Relaxed crystal structures

ZrNBr (R-3m), relaxed in PBE:
{"group": "R-3m", "cell": {"a": 3.665, "c": 32.709}, "sites": [["Zr", "6c", 0, 0, 0.127], ["N", "6c", 0, 0, 0.1932], ["Br", "6c", 0, 0, 0.3995]]}

Zr2N2Te (P-3m1), relaxed in PBE:
{"group": "P-3m1", "cell": {"a": 3.698, "c": 7.14}, "sites": [["Zr", "2d", "1/3", "2/3", 0.3215], ["N", "2d", "1/3", "2/3", 0.6258], ["Te", "1a", 0, 0, 0]]}

MgZrN2 (Fd-3m), relaxed in PBE:
{"group": "Fd-3m", "origin": 2, "cell": {"a": 9.067}, "sites": [["Mg", "16c", 0, 0, 0], ["Zr", "16d", 0.5, 0.5, 0.5], ["N", "32e", 0.2543, 0.2543, 0.2543]]}
